Relaxed structures from a DFT study of the reaction Al(CH3)3(g) → Al(CH3)2* + CH3* (dissociative adsorption) at two atoms of one trimer (bare As and bare As) on clean GaAs(111)B-2×2

They can include metastable forms and reference structures, such as a clean host or a free molecule. Learned potentials proposed many of the starting structures, and made any amorphous part.

A slab (As48Ga36H18), relaxed in r2SCAN+rVV10 with the first 45 atoms held:
102
Lattice="13.834 0 0 6.917 11.9806 0 0 0 30" pbc="T T F"
H 3.171 0.087 6
H 5.406 1.204 6
H 12.173 2.704 6
H 10.088 4.08 6
H 12.323 5.197 6
H 5.256 6.697 6
H 17.005 8.073 6
H 5.406 9.191 6
H 12.173 10.691 6
As 4.611 0 6.51
As 11.528 3.994 6.51
As 4.611 7.987 6.51
H 11.528 0 7.4
H 1.153 1.997 7.4
H 8.07 1.997 7.4
H 4.611 3.994 7.4
H 8.07 5.99 7.4
H 14.987 5.99 7.4
H 11.528 7.987 7.4
H 8.07 9.984 7.4
H 14.987 9.984 7.4
Ga 4.611 0 8.97
Ga 11.528 0 8.97
Ga 1.153 1.997 8.97
Ga 8.07 1.997 8.97
Ga 4.611 3.994 8.97
Ga 11.528 3.994 8.97
Ga 8.07 5.99 8.97
Ga 14.987 5.99 8.97
Ga 4.611 7.987 8.97
Ga 11.528 7.987 8.97
Ga 8.07 9.984 8.97
Ga 14.987 9.984 8.97
As 0 0 9.785
As 6.917 0 9.785
As 3.458 1.997 9.785
As 10.375 1.997 9.785
As 6.917 3.994 9.785
As 13.834 3.994 9.785
As 3.459 5.99 9.785
As 10.376 5.99 9.785
As 6.917 7.987 9.785
As 13.834 7.987 9.785
As 10.376 9.984 9.785
As 17.293 9.984 9.785
Ga 13.782 0 12.199
Ga 3.5 2.019 12.224
Ga 10.418 1.976 12.223
Ga 6.864 3.994 12.199
Ga 3.5 5.968 12.224
Ga 10.417 6.013 12.224
Ga 13.783 7.988 12.199
Ga 10.418 9.964 12.223
Ga 17.334 10.006 12.224
Ga 6.896 0 12.271
Ga 13.812 3.993 12.271
Ga 6.897 7.987 12.27
As 2.298 0.001 12.833
As 9.215 3.994 12.833
As 16.135 7.988 12.834
As 9.231 0 13.076
As 5.77 2.004 13.13
As 12.687 1.987 13.132
As 2.313 3.993 13.076
As 5.77 5.981 13.129
As 12.688 6 13.127
As 9.23 7.988 13.078
As 5.771 9.993 13.129
As 12.687 9.976 13.13
Ga 2.303 0.002 15.19
Ga 9.221 3.993 15.19
Ga 16.139 7.989 15.192
Ga 12.588 1.839 15.616
Ga 5.675 2.153 15.613
Ga 2.485 3.993 15.578
Ga 5.67 5.836 15.612
Ga 12.591 6.145 15.609
Ga 9.402 7.985 15.579
Ga 12.587 9.83 15.613
Ga 19.51 10.14 15.614
Ga 16.32 11.976 15.578
As 4.522 0.001 16.189
As 1.193 1.925 16.181
As 8.114 2.067 16.179
As 11.442 3.993 16.185
As 8.109 5.918 16.178
As 15.029 6.063 16.177
As 18.36 7.988 16.187
As 15.026 9.911 16.183
As 8.115 10.055 16.18
As 4.601 3.993 16.763
As 11.519 7.985 16.762
As 18.434 11.978 16.767
As 3.736 0 18.507
As 1.585 1.242 18.502
As 8.51 2.748 18.498
As 10.658 3.997 18.502
As 8.505 5.236 18.497
As 15.426 6.737 18.498
As 17.573 7.985 18.504
As 15.423 9.224 18.501
As 8.505 10.735 18.5

A slab (AlAs48C3Ga36H27), relaxed in r2SCAN+rVV10 with the first 45 atoms held:
115
Lattice="13.834 0 0 6.917 11.9806 0 0 0 30" pbc="T T F"
H 3.171 0.087 6
H 5.406 1.204 6
H 12.173 2.704 6
H 10.088 4.08 6
H 12.323 5.197 6
H 5.256 6.697 6
H 17.005 8.073 6
H 5.406 9.191 6
H 12.173 10.691 6
As 4.611 0 6.51
As 11.528 3.994 6.51
As 4.611 7.987 6.51
H 11.528 0 7.4
H 1.153 1.997 7.4
H 8.07 1.997 7.4
H 4.611 3.994 7.4
H 8.07 5.99 7.4
H 14.987 5.99 7.4
H 11.528 7.987 7.4
H 8.07 9.984 7.4
H 14.987 9.984 7.4
Ga 4.611 0 8.97
Ga 11.528 0 8.97
Ga 1.153 1.997 8.97
Ga 8.07 1.997 8.97
Ga 4.611 3.994 8.97
Ga 11.528 3.994 8.97
Ga 8.07 5.99 8.97
Ga 14.987 5.99 8.97
Ga 4.611 7.987 8.97
Ga 11.528 7.987 8.97
Ga 8.07 9.984 8.97
Ga 14.987 9.984 8.97
As 0 0 9.785
As 6.917 0 9.785
As 3.458 1.997 9.785
As 10.375 1.997 9.785
As 6.917 3.994 9.785
As 13.834 3.994 9.785
As 3.459 5.99 9.785
As 10.376 5.99 9.785
As 6.917 7.987 9.785
As 13.834 7.987 9.785
As 10.376 9.984 9.785
As 17.293 9.984 9.785
Ga 13.784 0.001 12.202
Ga 3.501 2.016 12.221
Ga 10.418 1.97 12.228
Ga 6.866 3.99 12.198
Ga 3.496 5.972 12.222
Ga 10.418 6.013 12.222
Ga 13.782 7.989 12.2
Ga 10.422 9.968 12.224
Ga 17.332 10.007 12.227
Ga 13.811 3.992 12.269
Ga 6.896 7.992 12.267
Ga 13.815 11.977 12.273
As 2.301 0.001 12.841
As 9.219 3.992 12.83
As 16.132 7.99 12.839
As 9.228 -0.001 13.096
As 5.77 2.002 13.13
As 12.687 1.988 13.138
As 2.313 3.989 13.065
As 5.771 5.982 13.113
As 12.687 5.998 13.127
As 9.233 7.992 13.066
As 12.69 9.974 13.138
As 19.602 9.994 13.132
Ga 2.309 0.003 15.199
Ga 9.227 3.999 15.186
Ga 16.135 7.992 15.198
Ga 12.596 1.836 15.627
Ga 5.65 2.156 15.612
Ga 2.483 3.988 15.561
Ga 5.666 5.838 15.586
Ga 12.591 6.149 15.609
Ga 9.407 8.003 15.56
Ga 12.601 9.827 15.625
Ga 19.507 10.136 15.618
Ga 16.322 11.963 15.608
As 8.11 5.94 16.139
As 1.202 1.924 16.193
As 8.099 2.072 16.165
As 11.442 3.998 16.198
As 15.031 6.047 16.155
As 18.361 7.979 16.179
As 15.031 9.898 16.229
As 8.112 10.057 16.177
As 11.447 11.975 16.201
As 4.595 4.007 16.751
As 11.513 7.985 16.762
As 18.441 11.977 16.781
As 8.498 2.859 18.44
As 1.602 1.234 18.514
As 10.648 4.068 18.516
As 8.495 5.329 18.467
As 15.456 6.657 18.481
As 17.595 7.911 18.499
As 15.433 9.143 18.54
As 8.502 10.725 18.499
As 10.659 11.958 18.521
H 13.855 11.955 19.011
H 4.948 2.684 19.57
C 7.291 0.086 20.044
H 15.234 11.689 20.083
C 5.497 2.921 20.485
H 5.614 4.009 20.519
Al 7.202 1.959 20.658
H 13.595 11.394 20.654
H 4.843 2.648 21.323
H 9.518 2.16 21.821
C 8.534 2.619 21.947
H 8.666 3.704 21.898
H 8.21 2.396 22.97
